Relaxed crystal structures

Ca2CuZn (Amm2), relaxed in r2SCAN:
{"group": "Amm2", "cell": {"a": 4.278, "b": 4.266, "c": 10.949}, "sites": [["Ca", "2a", 0, 0, 0.14], ["Ca", "2b", 0.5, 0, 0.8526], ["Cu", "2a", 0, 0, 0.4391], ["Zn", "2b", 0.5, 0, 0.5541]]}

BaCaCu (Cmcm), relaxed in r2SCAN:
{"group": "Cmcm", "cell": {"a": 4.258, "b": 23.949, "c": 4.295}, "sites": [["Ca", "4c", 0, 0.0601, 0.25], ["Ba", "4c", 0, 0.3231, 0.25], ["Cu", "4c", 0, 0.4733, 0.25]]}

Ca2RuCu (Amm2), relaxed in r2SCAN:
{"group": "Amm2", "cell": {"a": 4.107, "b": 4.343, "c": 10.357}, "sites": [["Ca", "2a", 0, 0, 0.138], ["Ca", "2b", 0.5, 0, 0.8539], ["Cu", "2a", 0, 0, 0.4373], ["Ru", "2b", 0.5, 0, 0.5488]]}

CaLaCu (P21/m), relaxed in r2SCAN:
{"group": "P2_1/m", "cell": {"a": 6.105, "b": 4.094, "c": 7.668, "beta": 97.69}, "sites": [["La", "2e", 0.6793, 0.25, 0.1583], ["Ca", "2e", 0.7908, 0.25, 0.6647], ["Cu", "2e", 0.1193, 0.25, 0.0368]]}

SrCaCu (P21/m), relaxed in r2SCAN:
{"group": "P2_1/m", "cell": {"a": 6.054, "b": 4.256, "c": 8.152, "beta": 100.27}, "sites": [["Ca", "2e", 0.6734, 0.25, 0.1509], ["Sr", "2e", 0.791, 0.25, 0.6694], ["Cu", "2e", 0.1096, 0.25, 0.0287]]}

BaCaCu (P21/m), relaxed in r2SCAN:
{"group": "P2_1/m", "cell": {"a": 6.273, "b": 4.365, "c": 8.44, "beta": 100.22}, "sites": [["Ca", "2e", 0.6782, 0.25, 0.1406], ["Ba", "2e", 0.7895, 0.25, 0.6761], ["Cu", "2e", 0.1056, 0.25, 0.0261]]}

BaCa3Cu2 (Pm), relaxed in r2SCAN:
{"group": "Pm", "cell": {"a": 5.998, "b": 4.259, "c": 8.116, "beta": 100.79}, "sites": [["Ca", "1a", 0.675, 0, 0.153], ["Ca", "1b", 0.3292, 0.5, 0.8502], ["Ba", "1a", 0.7878, 0, 0.6539], ["Ca", "1b", 0.2067, 0.5, 0.3137], ["Cu", "1a", 0.1174, 0, 0.0353], ["Cu", "1b", 0.8946, 0.5, 0.9751]]}

SrCaCu (R-3m), relaxed in r2SCAN:
{"group": "R-3m", "cell": {"a": 4.192, "c": 42.621}, "sites": [["Ca", "6c", 0, 0, 0.0431], ["Sr", "6c", 0, 0, 0.2087], ["Cu", "6c", 0, 0, 0.3331]]}

BaCaCu (R-3m), relaxed in r2SCAN:
{"group": "R-3m", "cell": {"a": 4.239, "c": 43.749}, "sites": [["Ca", "6c", 0, 0, 0.0414], ["Ba", "6c", 0, 0, 0.2102], ["Cu", "6c", 0, 0, 0.3332]]}

SrCaCu (Cmcm), relaxed in r2SCAN:
{"group": "Cmcm", "cell": {"a": 4.221, "b": 22.545, "c": 4.274}, "sites": [["Ca", "4c", 0, 0.065, 0.25], ["Sr", "4c", 0, 0.318, 0.25], ["Cu", "4c", 0, 0.4719, 0.25]]}

BaSr2CaCu2 (R3m), relaxed in r2SCAN:
{"group": "R3m", "cell": {"a": 4.268, "c": 44.334}, "sites": [["Sr", "3a", 0, 0, 0.0463], ["Sr", "3a", 0, 0, 0.2156], ["Ca", "3a", 0, 0, 0.9603], ["Ba", "3a", 0, 0, 0.7991], ["Cu", "3a", 0, 0, 0.3333], ["Cu", "3a", 0, 0, 0.667]]}

SrCa3Cu2 (Amm2), relaxed in r2SCAN:
{"group": "Amm2", "cell": {"a": 4.255, "b": 4.181, "c": 21.519}, "sites": [["Ca", "2a", 0, 0, 0.068], ["Ca", "2b", 0.5, 0, 0.93], ["Sr", "2a", 0, 0, 0.3065], ["Ca", "2b", 0.5, 0, 0.6771], ["Cu", "2a", 0, 0, 0.469], ["Cu", "2b", 0.5, 0, 0.5289]]}

Sr3CaCu2 (Pm), relaxed in r2SCAN:
{"group": "Pm", "cell": {"a": 6.291, "b": 4.296, "c": 8.218, "beta": 100.47}, "sites": [["Sr", "1a", 0.66, 0, 0.165], ["Ca", "1b", 0.3013, 0.5, 0.8487], ["Sr", "1a", 0.7763, 0, 0.6856], ["Sr", "1b", 0.1944, 0.5, 0.3419], ["Cu", "1a", 0.1015, 0, 0.0358], ["Cu", "1b", 0.8984, 0.5, 0.9809]]}
